Relaxed structures: Fm-3m SrTe(100) on Pnma GeS(001)

5 cells of SrTe(100) on 3 of GeS(001), with [031] along [100]; the film is strained by +2.3% and −0.4% in the plane and −0.1% along its normal. The learned potential PET-MAD placed the film on the substrate, for up to three pairs of terminations. DFT then relaxed up to 6 Å on each side of the interface, with the rest of the substrate held and the rest of the film rigid, and the same atoms of each slab alone.

The interface (60 Ge, 60 S, 30 Sr and 30 Te atoms), relaxed in r2SCAN+rVV10:
180
Lattice="0 10.5188 0 -10.8062 0 0 0 0 56" pbc="T T F"
Ge -8.098 0.469 7.19
Ge -4.496 0.469 7.19
Ge -0.894 0.469 7.19
S -9.899 1.477 8.46
S -6.296 1.477 8.46
S -2.694 1.477 8.46
S -8.102 8.924 8.473
S -4.5 8.924 8.473
S -0.898 8.924 8.473
Ge -9.907 3.919 8.948
Ge -6.305 3.919 8.948
Ge -2.703 3.919 8.948
Ge -9.903 9.251 10.069
Ge -6.301 9.251 10.069
Ge -2.699 9.251 10.069
S -8.106 3.632 10.526
S -4.504 3.632 10.526
S -0.902 3.632 10.526
S -9.904 6.888 10.651
S -6.302 6.888 10.651
S -2.7 6.888 10.651
Ge -8.098 1.262 11.256
Ge -4.496 1.262 11.256
Ge -0.894 1.262 11.256
Ge -8.101 6.58 12.244
Ge -4.499 6.58 12.244
Ge -0.897 6.58 12.244
S -9.898 1.608 12.843
S -6.296 1.608 12.843
S -2.693 1.608 12.843
S -8.105 8.924 12.951
S -4.503 8.924 12.951
S -0.9 8.924 12.951
Ge -9.906 3.96 13.5
Ge -6.304 3.96 13.5
Ge -2.702 3.96 13.5
Ge -9.906 9.219 14.546
Ge -6.304 9.219 14.546
Ge -2.702 9.219 14.546
S -8.105 3.664 15.095
S -4.503 3.664 15.095
S -0.9 3.664 15.095
S -9.906 6.854 15.156
S -6.304 6.854 15.156
S -2.702 6.854 15.156
Ge -8.105 1.299 15.705
Ge -4.503 1.299 15.705
Ge -0.9 1.299 15.705
Ge -8.105 6.559 16.751
Ge -4.503 6.559 16.751
Ge -0.9 6.559 16.751
S -9.906 1.595 17.3
S -6.304 1.595 17.3
S -2.702 1.595 17.3
S -8.105 8.924 17.361
S -4.503 8.924 17.361
S -0.9 8.924 17.361
Ge -9.906 3.96 17.909
Ge -6.304 3.96 17.909
Ge -2.702 3.96 17.909
Ge -9.906 9.219 18.956
Ge -6.304 9.219 18.956
Ge -2.702 9.219 18.956
S -8.105 3.664 19.505
S -4.503 3.664 19.505
S -0.9 3.664 19.505
S -9.906 6.854 19.565
S -6.304 6.854 19.565
S -2.702 6.854 19.565
Ge -8.105 1.299 20.114
Ge -4.503 1.299 20.114
Ge -0.9 1.299 20.114
Ge -8.105 6.559 21.16
Ge -4.503 6.559 21.16
Ge -0.9 6.559 21.16
S -9.906 1.595 21.709
S -6.304 1.595 21.709
S -2.702 1.595 21.709
S -8.105 8.924 21.77
S -4.503 8.924 21.77
S -0.9 8.924 21.77
Ge -9.906 3.96 22.319
Ge -6.304 3.96 22.319
Ge -2.702 3.96 22.319
Ge -9.906 9.219 23.365
Ge -6.304 9.219 23.365
Ge -2.702 9.219 23.365
S -8.098 3.658 23.913
S -4.494 3.655 23.913
S -0.91 3.659 23.924
S -9.935 6.871 23.997
S -6.287 6.864 24.024
S -2.697 6.871 23.968
Ge -8.088 1.304 24.591
Ge -4.513 1.3 24.587
Ge -0.891 1.303 24.587
Ge -8.098 6.537 25.605
Ge -4.489 6.529 25.595
Ge -0.92 6.505 25.551
S -9.892 1.608 26.174
S -6.285 1.597 26.212
S -2.712 1.585 26.202
S -8.166 8.942 26.2
S -4.474 8.943 26.243
S -0.916 8.904 26.312
Ge -9.902 3.985 26.654
Ge -6.235 3.95 26.77
Ge -2.71 3.936 26.81
Ge -6.339 9.099 27.822
Ge -2.723 9.374 27.792
S -6.279 6.717 27.911
Ge -9.893 9.102 27.869
S -9.886 6.663 28.201
S -0.871 3.574 28.289
S -8.11 3.673 28.269
S -4.45 3.631 28.493
S -2.648 6.919 28.985
Ge -7.959 5.818 29.34
Ge -0.757 5.602 29.61
Ge -4.58 5.7 29.716
Te -1.082 0.626 32.038
Te -5.428 9.014 31.999
Sr -4.323 1.646 32.068
Te -7.522 2.744 32.118
Sr -2.196 8.023 32.094
Sr -10.732 3.743 32.199
Te -3.155 4.759 32.185
Te -9.762 7.037 32.242
Sr -8.657 10.143 32.173
Sr -6.575 5.915 32.311
Sr -1.089 0.619 35.405
Te -4.316 1.68 35.421
Sr -7.55 2.726 35.448
Te -2.191 7.99 35.445
Sr -5.404 9.055 35.411
Te -10.803 3.779 35.476
Sr -3.238 4.833 35.486
Te -6.483 5.895 35.528
Sr -9.755 6.954 35.493
Te -8.643 10.104 35.466
Te -1.084 0.63 38.787
Sr -4.326 1.682 38.787
Te -7.568 2.734 38.787
Sr -0.004 3.786 38.787
Te -3.245 4.838 38.787
Sr -6.487 5.889 38.787
Te -9.729 6.941 38.787
Sr -2.165 7.993 38.787
Te -5.407 9.045 38.787
Sr -8.649 10.097 38.787
Sr -1.084 0.63 42.125
Te -4.326 1.682 42.125
Sr -7.568 2.734 42.125
Te -0.004 3.786 42.125
Sr -3.245 4.838 42.125
Te -6.487 5.889 42.125
Sr -9.729 6.941 42.125
Te -2.165 7.993 42.125
Sr -5.407 9.045 42.125
Te -8.649 10.097 42.125
Te -1.079 0.632 45.424
Te -7.563 2.736 45.424
Te -3.241 4.839 45.424
Te -9.724 6.943 45.424
Te -5.402 9.047 45.424
Sr -4.317 1.683 45.466
Sr -10.8 3.787 45.466
Sr -6.478 5.891 45.466
Sr -2.155 7.995 45.466
Sr -8.639 10.098 45.466
Sr -1.076 0.629 48.672
Sr -7.56 2.733 48.672
Sr -3.237 4.837 48.672
Sr -9.721 6.941 48.672
Sr -5.399 9.044 48.672
Te -4.319 1.682 48.798
Te -10.803 3.786 48.798
Te -6.48 5.89 48.798
Te -2.158 7.993 48.798
Te -8.642 10.097 48.798

The strained slab of Fm-3m SrTe(100) alone (30 Sr and 30 Te atoms), relaxed in r2SCAN+rVV10:
60
Lattice="0 10.5188 0 -10.8062 0 0 0 0 30.24" pbc="T T F"
Te -1.071 0.618 6.779
Te -7.555 2.722 6.779
Te -3.232 4.826 6.779
Te -9.716 6.93 6.779
Te -5.393 9.033 6.779
Sr -4.312 1.669 6.904
Sr -10.795 3.773 6.904
Sr -6.473 5.876 6.904
Sr -2.15 7.98 6.904
Sr -8.634 10.084 6.904
Sr -1.073 0.618 10.11
Sr -7.557 2.721 10.11
Sr -3.235 4.825 10.11
Sr -9.718 6.929 10.11
Sr -5.396 9.033 10.11
Te -4.316 1.671 10.151
Te -10.8 3.774 10.151
Te -6.477 5.878 10.151
Te -2.155 7.982 10.151
Te -8.639 10.085 10.151
Te -1.078 0.619 13.45
Sr -4.319 1.671 13.45
Te -7.561 2.723 13.45
Sr -10.803 3.774 13.45
Te -3.239 4.826 13.45
Sr -6.481 5.878 13.45
Te -9.723 6.93 13.45
Sr -2.158 7.982 13.45
Te -5.4 9.034 13.45
Sr -8.642 10.086 13.45
Sr -1.078 0.619 16.788
Te -4.319 1.671 16.788
Sr -7.561 2.723 16.788
Te -10.803 3.774 16.788
Sr -3.239 4.826 16.788
Te -6.481 5.878 16.788
Sr -9.723 6.93 16.788
Te -2.158 7.982 16.788
Sr -5.4 9.034 16.788
Te -8.642 10.086 16.788
Te -1.073 0.62 20.088
Sr -4.31 1.672 20.129
Te -7.556 2.724 20.088
Sr -10.794 3.776 20.129
Te -3.234 4.828 20.088
Sr -6.471 5.88 20.129
Te -9.718 6.932 20.088
Sr -2.149 7.983 20.129
Te -5.395 9.036 20.088
Sr -8.632 10.087 20.129
Sr -1.069 0.618 23.335
Sr -7.553 2.722 23.335
Sr -3.231 4.825 23.335
Sr -9.714 6.929 23.335
Sr -5.392 9.033 23.335
Te -4.312 1.671 23.462
Te -10.796 3.775 23.462
Te -6.474 5.878 23.462
Te -2.151 7.982 23.462
Te -8.635 10.086 23.462
